Relaxed point defects in Hg3BeSe4 (I-42m)

Each is one defect in a periodic cell, named by the atoms that it adds and removes. Nearby atoms may have rearranged, and its site needn't be the most stable one. Unless it was free, the lattice is the bulk crystal's, which may come from another functional.

One interstitial Au atom (AuBe8Hg24Se32), relaxed in r2SCAN+rVV10 with the lattice free:
65
Lattice="-11.9096 0 -0.0257 0 -11.9917 -0.0005 -17.8391 17.9883 11.5307" pbc="T T T"
Hg -11.955 -5.882 0.035
Be -2.992 -2.954 0.048
Hg -5.977 0.025 0.086
Se -10.294 -7.684 1.191
Se -4.305 -7.624 1.241
Se -7.667 -4.312 1.225
Se -10.234 -1.591 1.231
Se -13.606 1.722 1.225
Se -7.661 1.771 1.244
Se -13.603 -4.225 1.334
Se -4.314 -1.674 1.331
Hg -8.861 -6.139 2.741
Hg -14.911 -5.985 2.832
Hg -5.934 -3.201 2.833
Hg -11.942 -2.741 2.849
Hg -14.899 0.038 2.828
Hg -8.963 0.091 2.845
Hg -11.932 3.001 2.838
Hg -5.965 3.046 2.838
Se -10.802 -4.82 4.223
Se -7.039 -1.149 4.291
Se -16.517 1.432 4.418
Se -13.257 4.672 4.428
Se -16.539 -4.69 4.517
Se -13.249 -1.205 4.518
Se -10.632 1.378 4.485
Se -7.245 4.718 4.502
Hg -14.894 -2.948 5.749
Be -17.797 0.136 5.683
Hg -14.893 3.049 5.748
Be -11.976 5.957 5.699
Au -8.936 -1.421 5.766
Be -11.983 0.137 5.815
Hg -8.939 3.033 5.759
Be -17.804 5.957 5.799
Hg -8.934 7.823 5.758
Se -19.148 1.381 7.009
Se -22.537 4.72 6.998
Se -13.243 7.302 6.978
Se -16.532 10.789 6.982
Se -13.267 1.433 7.077
Se -16.523 4.674 7.072
Se -22.743 10.851 7.215
Se -18.98 7.173 7.272
Hg -17.844 9.25 8.646
Hg -23.82 3.045 8.657
Hg -17.851 3.004 8.658
Hg -14.866 6.007 8.668
Hg -23.845 8.793 8.657
Hg -14.878 12.029 8.672
Hg -20.809 12.09 8.656
Hg -20.92 5.857 8.756
Se -16.179 7.769 10.161
Se -25.466 10.315 10.169
Se -19.489 4.31 10.306
Se -25.475 4.369 10.26
Se -22.116 7.683 10.271
Se -19.548 10.401 10.268
Se -16.174 13.716 10.27
Se -22.122 13.764 10.254
Be -26.792 9.038 11.45
Hg -23.802 12.015 11.411
Hg -17.823 6.109 11.459
Be -20.83 9.045 11.522
Be -26.792 15.041 11.508
